Relaxed point defects in YIr2O6 (P-31m)

Each is one defect in a periodic cell, named by the atoms that it adds and removes. Nearby atoms may have rearranged, and its site needn't be the most stable one. Unless it was free, the lattice is the bulk crystal's, which may come from another functional.

One interstitial H atom (HIr12O36Y6, net moment 0.3 μB), relaxed in r2SCAN with the lattice free:
55
Lattice="0.1573 -9.0444 -0.0512 -7.6002 -4.3861 0.0006 -10.5208 18.2161 -9.5319" pbc="T T T"
Y -15.624 9.503 -9.518
Y -18.106 13.8 -9.529
O -13.779 6.307 -8.54
O -16.1 4.849 -8.226
O -11.355 7.587 -8.226
O -16.327 7.76 -8.22
O -13.763 9.24 -8.22
O -11.27 10.736 -8.205
O -16.493 11.007 -8.163
O -13.915 12.092 -8.214
O -11.122 13.704 -8.214
Ir -10.39 6.187 -7.161
Ir -15.312 6.35 -7.218
Ir -13.049 7.656 -7.218
Ir -7.768 7.699 -7.162
Ir -12.977 10.681 -7.151
Ir -10.368 12.186 -7.152
O -12.087 0.055 -6.199
O -9.206 1.718 -6.199
O -11.876 3.015 -6.159
O -12.071 6.241 -6.188
O -6.973 9.182 -6.188
O -9.605 4.676 -6.113
O -6.851 6.265 -6.113
O -9.46 7.604 -6.134
O -6.84 3.068 -6.035
Y -10.217 0.142 -4.863
Y -12.843 4.688 -4.757
Y -7.749 4.64 -4.749
O -11.12 1.704 -3.555
O -8.494 -2.841 -3.476
O -11.086 -1.509 -3.493
O -8.354 0.068 -3.492
O -6.074 1.74 -3.482
O -10.963 -4.407 -3.41
O -5.903 -1.488 -3.411
O -8.748 3.026 -3.425
O -5.852 4.697 -3.425
Ir -10.168 -2.916 -2.418
Ir -4.931 -2.921 -2.386
Ir -2.606 -1.579 -2.385
Ir -7.592 -1.431 -2.418
Ir -7.731 1.608 -2.421
Ir -5.132 3.108 -2.421
O -6.799 -8.938 -1.413
O -4.06 -7.356 -1.413
O -1.485 -6.203 -1.4
O -6.674 -5.994 -1.406
O -4.209 -4.502 -1.39
O -1.598 -2.995 -1.39
O -6.618 -2.836 -1.372
O -1.836 -0.076 -1.373
O -4.188 -1.525 -1.033
H -3.88 -2.06 -0.216
Y -2.384 -4.649 -0.029
